Relaxed crystal structures

SrMgMn(PO4)2 (P-1), relaxed in r2SCAN+U:
{"group": "P-1", "cell": {"a": 5.548, "b": 6.716, "c": 9.415, "alpha": 110.05, "beta": 101.53, "gamma": 98.05}, "sites": [["Sr", "2i", 0.2525, 0.2989, 0.051], ["Mg", "2i", 0.002, 0.0948, 0.3505], ["Mn", "2i", 0.3657, 0.6633, 0.4426], ["P", "2i", 0.1635, 0.4764, 0.6989], ["P", "2i", 0.3855, 0.9201, 0.2285], ["O", "2i", 0.0242, 0.2358, 0.5861], ["O", "2i", 0.0351, 0.384, 0.3177], ["O", "2i", 0.1737, 0.9558, 0.1133], ["O", "2i", 0.2548, 0.5025, 0.8683], ["O", "2i", 0.3271, 0.6874, 0.2214], ["O", "2i", 0.3498, 0.0236, 0.7938], ["O", "2i", 0.3674, 0.0736, 0.3918], ["O", "2i", 0.3877, 0.5496, 0.6393]]}

Sr7Mn7O20 (P2/m), relaxed in r2SCAN+U:
{"group": "P2/m", "cell": {"a": 8.52, "b": 3.798, "c": 12.201, "beta": 98.78}, "sites": [["Sr", "1a", 0, 0, 0], ["Sr", "2m", 0.1449, 0, 0.7164], ["Sr", "2m", 0.2668, 0, 0.4222], ["Sr", "2m", 0.4263, 0, 0.1415], ["Mn", "1f", 0, 0.5, 0.5], ["Mn", "2n", 0.1405, 0.5, 0.2133], ["Mn", "2n", 0.2865, 0.5, 0.9291], ["Mn", "2n", 0.4289, 0.5, 0.6443], ["O", "1c", 0, 0, 0.5], ["O", "1e", 0.5, 0.5, 0], ["O", "2m", 0.1391, 0, 0.2157], ["O", "2m", 0.2854, 0, 0.9309], ["O", "2m", 0.4386, 0, 0.624], ["O", "2n", 0.0543, 0.5, 0.3543], ["O", "2n", 0.0703, 0.5, 0.862], ["O", "2n", 0.2202, 0.5, 0.0796], ["O", "2n", 0.2219, 0.5, 0.5595], ["O", "2n", 0.3513, 0.5, 0.2976], ["O", "2n", 0.355, 0.5, 0.7891]]}

MgMn2(PO4)2 (P-1), relaxed in r2SCAN+U:
{"group": "P-1", "cell": {"a": 4.767, "b": 5.532, "c": 6.329, "alpha": 89.61, "beta": 83.91, "gamma": 71.16}, "sites": [["Mg", "1a", 0, 0, 0], ["Mn", "2i", 0.2734, 0.408, 0.2976], ["P", "2i", 0.3763, 0.2118, 0.7881], ["O", "2i", 0.1938, 0.2685, 0.0097], ["O", "2i", 0.2223, 0.4193, 0.6342], ["O", "2i", 0.3093, 0.7719, 0.1966], ["O", "2i", 0.3638, 0.9474, 0.7254]]}

MgMn2(PO4)2 (P21/c), relaxed in r2SCAN+U:
{"group": "P2_1/c", "cell": {"a": 6.151, "b": 4.787, "c": 10.523, "beta": 89.76}, "sites": [["Mg", "2a", 0, 0, 0], ["Mn", "4e", 0.265, 0.9794, 0.2823], ["P", "4e", 0.2348, 0.4236, 0.0967], ["O", "4e", 0.212, 0.7412, 0.1003], ["O", "4e", 0.2444, 0.1955, 0.4609], ["O", "4e", 0.031, 0.2691, 0.1557], ["O", "4e", 0.4246, 0.3231, 0.1792]]}
